Relaxed structures from a DFT study of SiF2N(CH3)2 adsorbed on Si-terminated MnP-type RhSi(011) (axes b < a < c)

They can include metastable forms and reference structures, such as a clean host or a free molecule. Learned potentials proposed many of the starting structures, and made any amorphous part.

A slab (C2F2H6NRh48Si49), relaxed in rev-vdW-DF2 with the first 48 atoms held:
108
Lattice="13.2151 0 0 -5.5688 11.9845 0 0 0 25" pbc="T T F"
Si 12.645 1.027 6
Si 5.431 1.414 6
Si 7.949 4.023 6
Si 0.735 4.41 6
Si 3.253 7.019 6
Si 9.255 7.406 6
Si -1.443 10.016 6
Si 4.559 10.403 6
Rh 10.353 0.718 6.726
Rh 1.421 2.201 6.726
Rh 5.657 3.714 6.726
Rh 9.94 5.197 6.726
Rh 0.961 6.71 6.726
Rh 5.244 8.194 6.726
Rh -3.735 9.707 6.726
Rh 0.548 11.19 6.726
Rh 3.475 0.243 6.992
Rh 7.711 1.756 6.992
Rh -1.221 3.239 6.992
Rh 3.015 4.752 6.992
Rh 7.298 6.235 6.992
Rh -1.681 7.748 6.992
Rh 2.602 9.231 6.992
Rh 6.838 10.744 6.992
Si 3.701 2.543 7.718
Si 9.702 2.93 7.718
Si -0.995 5.539 7.718
Si 5.006 5.926 7.718
Si 7.524 8.535 7.718
Si 0.31 8.922 7.718
Si 2.828 11.531 7.718
Si -4.386 11.918 7.718
Si 0.161 2.173 8.795
Si 6.162 2.559 8.795
Si 8.68 5.169 8.795
Si 1.466 5.556 8.795
Si 3.984 8.165 8.795
Si -3.23 8.552 8.795
Si -0.712 11.161 8.795
Si 5.289 11.548 8.795
Rh 6.848 0.35 9.521
Rh 11.084 1.863 9.521
Rh 2.152 3.346 9.521
Rh 6.388 4.859 9.521
Rh -2.544 6.343 9.521
Rh 1.692 7.856 9.521
Rh 5.975 9.339 9.521
Rh -3.004 10.852 9.521
Rh 4.224 1.396 9.732
Rh 8.443 2.924 9.737
Rh -0.475 4.394 9.736
Rh 3.742 5.914 9.723
Rh -0.949 8.911 9.735
Rh 3.349 10.384 9.733
Rh 7.566 11.907 9.732
Rh 8.036 7.38 9.777
Si 9.123 0.711 10.481
Si 1.929 1.085 10.485
Si 4.421 3.716 10.462
Si 10.444 4.084 10.48
Si -0.268 6.704 10.487
Si 5.739 7.071 10.463
Si 8.249 9.71 10.474
Si 1.06 10.067 10.485
Si 5.619 0.446 11.657
Si 11.703 0.803 11.661
Si 0.911 3.461 11.665
Si 6.974 3.795 11.656
Si 9.468 6.469 11.652
Si 2.325 6.786 11.662
Si 4.743 9.461 11.656
Si -2.374 9.79 11.667
Rh 3.314 0.171 12.27
Rh 7.705 1.586 12.264
Rh -1.392 3.171 12.263
Rh 3.005 4.566 12.252
Rh -1.675 7.582 12.283
Rh 2.46 9.15 12.269
Rh 6.834 10.581 12.27
Rh 5 2.621 12.438
Rh 7.2 6.104 12.418
Rh 0.711 1.173 12.501
Rh 9.237 4.172 12.52
Rh 0.324 5.641 12.506
Rh 4.567 7.127 12.481
Rh 8.831 8.635 12.479
Rh -0.144 10.152 12.508
Rh 4.141 11.635 12.502
Si 9.933 1.953 13.04
Si 0.56 7.941 13.047
Si 6.519 8.366 13.016
Si -4.149 10.94 13.035
Si 1.844 11.334 13.047
Si 2.704 2.351 13.054
Si -1.967 5.345 13.05
Si 5.178 4.9 13.186
Si 7.404 5.63 14.642
H 6.369 2.871 15.107
N 5.711 4.896 15.059
F 8.374 4.546 15.353
H 4.788 6.796 15.363
H 4.715 3.15 15.732
C 5.74 3.551 15.696
F 7.5 6.864 15.683
C 4.824 5.806 15.841
H 3.806 5.386 15.855
H 6.143 3.633 16.716
H 5.208 5.909 16.865

A slab (C2F2H6NRh48Si49), relaxed in rev-vdW-DF2 with the first 48 atoms held:
108
Lattice="13.2151 0 0 -5.5688 11.9845 0 0 0 25" pbc="T T F"
Si 12.645 1.027 6
Si 5.431 1.414 6
Si 7.949 4.023 6
Si 0.735 4.41 6
Si 3.253 7.019 6
Si 9.255 7.406 6
Si -1.443 10.016 6
Si 4.559 10.403 6
Rh 10.353 0.718 6.726
Rh 1.421 2.201 6.726
Rh 5.657 3.714 6.726
Rh 9.94 5.197 6.726
Rh 0.961 6.71 6.726
Rh 5.244 8.194 6.726
Rh -3.735 9.707 6.726
Rh 0.548 11.19 6.726
Rh 3.475 0.243 6.992
Rh 7.711 1.756 6.992
Rh -1.221 3.239 6.992
Rh 3.015 4.752 6.992
Rh 7.298 6.235 6.992
Rh -1.681 7.748 6.992
Rh 2.602 9.231 6.992
Rh 6.838 10.744 6.992
Si 3.701 2.543 7.718
Si 9.702 2.93 7.718
Si -0.995 5.539 7.718
Si 5.006 5.926 7.718
Si 7.524 8.535 7.718
Si 0.31 8.922 7.718
Si 2.828 11.531 7.718
Si -4.386 11.918 7.718
Si 0.161 2.173 8.795
Si 6.162 2.559 8.795
Si 8.68 5.169 8.795
Si 1.466 5.556 8.795
Si 3.984 8.165 8.795
Si -3.23 8.552 8.795
Si -0.712 11.161 8.795
Si 5.289 11.548 8.795
Rh 6.848 0.35 9.521
Rh 11.084 1.863 9.521
Rh 2.152 3.346 9.521
Rh 6.388 4.859 9.521
Rh -2.544 6.343 9.521
Rh 1.692 7.856 9.521
Rh 5.975 9.339 9.521
Rh -3.004 10.852 9.521
Rh 4.225 1.393 9.733
Rh 8.441 2.927 9.73
Rh -0.474 4.392 9.722
Rh 3.747 5.918 9.738
Rh 8.045 7.387 9.732
Rh -0.951 8.912 9.735
Rh 3.36 10.4 9.745
Rh 7.563 11.889 9.774
Si 9.12 0.739 10.455
Si 1.937 1.085 10.476
Si 4.433 3.703 10.483
Si 10.446 4.083 10.492
Si -0.273 6.7 10.483
Si 5.762 7.067 10.476
Si 8.253 9.685 10.482
Si 1.058 10.072 10.479
Si 11.684 0.835 11.638
Si 4.75 9.412 11.633
Si 5.634 0.464 11.669
Si 0.927 3.467 11.656
Si 7.035 3.768 11.678
Si 9.437 6.453 11.678
Si 2.307 6.779 11.666
Si -2.386 9.784 11.662
Rh -1.362 3.173 12.229
Rh 3.323 0.17 12.265
Rh 7.748 1.55 12.267
Rh 3.021 4.572 12.269
Rh 7.148 6.147 12.262
Rh -1.699 7.575 12.266
Rh 2.436 9.139 12.253
Rh 4.14 11.565 12.449
Rh 0.716 1.165 12.49
Rh 5.026 2.632 12.501
Rh 9.25 4.128 12.524
Rh 0.311 5.636 12.501
Rh 4.545 7.14 12.491
Rh 8.797 8.663 12.515
Rh -0.158 10.155 12.496
Rh 6.737 10.629 12.502
Si 2.713 2.343 13.035
Si 5.254 4.93 13.042
Si 0.538 7.937 13.042
Si -4.135 10.952 13.042
Si 1.849 11.319 13.049
Si -1.989 5.323 13.051
Si 6.522 8.305 13.074
Si 9.988 1.911 13.208
Si 5.73 11.516 14.497
N 10.581 1.311 14.948
H -0.755 2.319 14.937
H 8.647 0.546 15.443
F 4.745 10.574 15.378
F 6.991 11.634 15.53
C 11.58 2.221 15.585
H 11.126 3.215 15.717
C 9.417 1.192 15.88
H 8.991 2.193 16.047
H 11.881 1.811 16.559
H 9.749 0.766 16.836

A slab (C2F2H6NRh48Si49), relaxed in rev-vdW-DF2 with the first 48 atoms held:
108
Lattice="13.2151 0 0 -5.5688 11.9845 0 0 0 25" pbc="T T F"
Si 12.645 1.027 6
Si 5.431 1.414 6
Si 7.949 4.023 6
Si 0.735 4.41 6
Si 3.253 7.019 6
Si 9.255 7.406 6
Si -1.443 10.016 6
Si 4.559 10.403 6
Rh 10.353 0.718 6.726
Rh 1.421 2.201 6.726
Rh 5.657 3.714 6.726
Rh 9.94 5.197 6.726
Rh 0.961 6.71 6.726
Rh 5.244 8.194 6.726
Rh -3.735 9.707 6.726
Rh 0.548 11.19 6.726
Rh 3.475 0.243 6.992
Rh 7.711 1.756 6.992
Rh -1.221 3.239 6.992
Rh 3.015 4.752 6.992
Rh 7.298 6.235 6.992
Rh -1.681 7.748 6.992
Rh 2.602 9.231 6.992
Rh 6.838 10.744 6.992
Si 3.701 2.543 7.718
Si 9.702 2.93 7.718
Si -0.995 5.539 7.718
Si 5.006 5.926 7.718
Si 7.524 8.535 7.718
Si 0.31 8.922 7.718
Si 2.828 11.531 7.718
Si -4.386 11.918 7.718
Si 0.161 2.173 8.795
Si 6.162 2.559 8.795
Si 8.68 5.169 8.795
Si 1.466 5.556 8.795
Si 3.984 8.165 8.795
Si -3.23 8.552 8.795
Si -0.712 11.161 8.795
Si 5.289 11.548 8.795
Rh 6.848 0.35 9.521
Rh 11.084 1.863 9.521
Rh 2.152 3.346 9.521
Rh 6.388 4.859 9.521
Rh -2.544 6.343 9.521
Rh 1.692 7.856 9.521
Rh 5.975 9.339 9.521
Rh -3.004 10.852 9.521
Rh 4.226 1.393 9.725
Rh 8.444 2.917 9.735
Rh -0.473 4.394 9.735
Rh 3.746 5.917 9.737
Rh 8.046 7.387 9.725
Rh -0.951 8.914 9.733
Rh 3.349 10.388 9.737
Rh 7.562 11.896 9.76
Si 9.124 0.707 10.488
Si 1.949 1.075 10.463
Si 4.428 3.701 10.482
Si 10.45 4.079 10.487
Si -0.271 6.705 10.482
Si 5.754 7.071 10.46
Si 8.269 9.696 10.462
Si 1.052 10.072 10.487
Si 11.693 0.818 11.643
Si 5.62 0.462 11.662
Si 0.923 3.467 11.668
Si 7.014 3.774 11.663
Si 9.442 6.455 11.658
Si 2.303 6.786 11.663
Si 4.728 9.457 11.651
Si -2.4 9.804 11.684
Rh 7.142 6.141 12.24
Rh 3.322 0.172 12.259
Rh 7.719 1.572 12.273
Rh -1.374 3.17 12.273
Rh 3.013 4.576 12.267
Rh -1.695 7.587 12.267
Rh 2.438 9.156 12.269
Rh 0.71 1.156 12.442
Rh 6.793 10.609 12.404
Rh 5.018 2.637 12.499
Rh 9.24 4.163 12.508
Rh 0.311 5.643 12.504
Rh 4.537 7.15 12.478
Rh 8.817 8.644 12.463
Rh -0.162 10.158 12.512
Rh 4.147 11.63 12.533
Si 2.706 2.333 13.03
Si 5.244 4.936 13.04
Si -1.987 5.348 13.046
Si 0.537 7.946 13.045
Si 6.534 8.293 12.982
Si 9.94 1.959 13.059
Si 1.838 11.329 13.053
Si -4.099 10.954 13.194
Si 6.811 10.998 14.647
N -4.54 10.893 15.088
H 8.72 8.762 15.174
F 11.974 0.405 15.352
H 1.22 1.003 15.418
C -4.126 9.623 15.75
F 6.198 9.905 15.672
H -3.027 9.576 15.782
H 2.639 0.025 15.899
C 1.539 0.061 15.88
H 8.679 9.582 16.769
H 1.144 0.009 16.905

A slab (C2F2H6NRh48Si49), relaxed in rev-vdW-DF2 with the first 48 atoms held:
108
Lattice="13.2151 0 0 -5.5688 11.9845 0 0 0 25" pbc="T T F"
Si 12.645 1.027 6
Si 5.431 1.414 6
Si 7.949 4.023 6
Si 0.735 4.41 6
Si 3.253 7.019 6
Si 9.255 7.406 6
Si -1.443 10.016 6
Si 4.559 10.403 6
Rh 10.353 0.718 6.726
Rh 1.421 2.201 6.726
Rh 5.657 3.714 6.726
Rh 9.94 5.197 6.726
Rh 0.961 6.71 6.726
Rh 5.244 8.194 6.726
Rh -3.735 9.707 6.726
Rh 0.548 11.19 6.726
Rh 3.475 0.243 6.992
Rh 7.711 1.756 6.992
Rh -1.221 3.239 6.992
Rh 3.015 4.752 6.992
Rh 7.298 6.235 6.992
Rh -1.681 7.748 6.992
Rh 2.602 9.231 6.992
Rh 6.838 10.744 6.992
Si 3.701 2.543 7.718
Si 9.702 2.93 7.718
Si -0.995 5.539 7.718
Si 5.006 5.926 7.718
Si 7.524 8.535 7.718
Si 0.31 8.922 7.718
Si 2.828 11.531 7.718
Si -4.386 11.918 7.718
Si 0.161 2.173 8.795
Si 6.162 2.559 8.795
Si 8.68 5.169 8.795
Si 1.466 5.556 8.795
Si 3.984 8.165 8.795
Si -3.23 8.552 8.795
Si -0.712 11.161 8.795
Si 5.289 11.548 8.795
Rh 6.848 0.35 9.521
Rh 11.084 1.863 9.521
Rh 2.152 3.346 9.521
Rh 6.388 4.859 9.521
Rh -2.544 6.343 9.521
Rh 1.692 7.856 9.521
Rh 5.975 9.339 9.521
Rh -3.004 10.852 9.521
Rh 4.224 1.395 9.723
Rh 8.441 2.921 9.733
Rh -0.473 4.392 9.732
Rh 3.749 5.915 9.735
Rh -0.953 8.908 9.731
Rh 3.35 10.382 9.732
Rh 7.567 11.921 9.719
Rh 8.07 7.422 9.792
Si 8.247 9.739 10.444
Si 9.124 0.706 10.478
Si 1.934 1.084 10.472
Si 4.43 3.702 10.482
Si 10.451 4.069 10.477
Si -0.268 6.699 10.485
Si 5.759 7.062 10.506
Si 1.055 10.071 10.476
Si 5.612 0.461 11.658
Si 11.705 0.765 11.661
Si 0.924 3.452 11.668
Si 7.003 3.793 11.669
Si 9.428 6.395 11.665
Si 2.317 6.781 11.663
Si 4.742 9.435 11.662
Si -2.414 9.793 11.666
Rh 3.312 0.164 12.23
Rh 6.862 10.531 12.23
Rh 7.713 1.573 12.263
Rh -1.377 3.141 12.252
Rh 3.011 4.569 12.264
Rh 7.127 6.136 12.323
Rh -1.7 7.558 12.267
Rh 2.436 9.153 12.26
Rh 0.707 1.145 12.479
Rh 5.009 2.629 12.496
Rh 9.239 4.138 12.505
Rh 0.317 5.631 12.504
Rh 4.536 7.155 12.52
Rh 8.842 8.534 12.52
Rh -0.169 10.148 12.492
Rh 4.144 11.608 12.493
Si 9.945 1.925 13.04
Si 2.705 2.318 13.045
Si -1.968 5.303 13.042
Si 0.538 7.939 13.028
Si 1.832 11.327 13.035
Si 5.234 4.926 13.063
Si 6.525 8.334 13.07
Si -4.155 10.951 13.171
Si -3.812 8.647 14.744
N -3.9 10.516 15.052
H -1.79 10.822 15.071
F -2.392 8.297 15.43
H 7.207 10.536 15.385
H 2.809 0.219 15.648
C -2.673 11.107 15.656
H 0.409 0.066 15.801
F 8.362 8.086 15.849
C 8.119 10.952 15.832
H -2.563 10.746 16.689
H 8.212 10.608 16.871
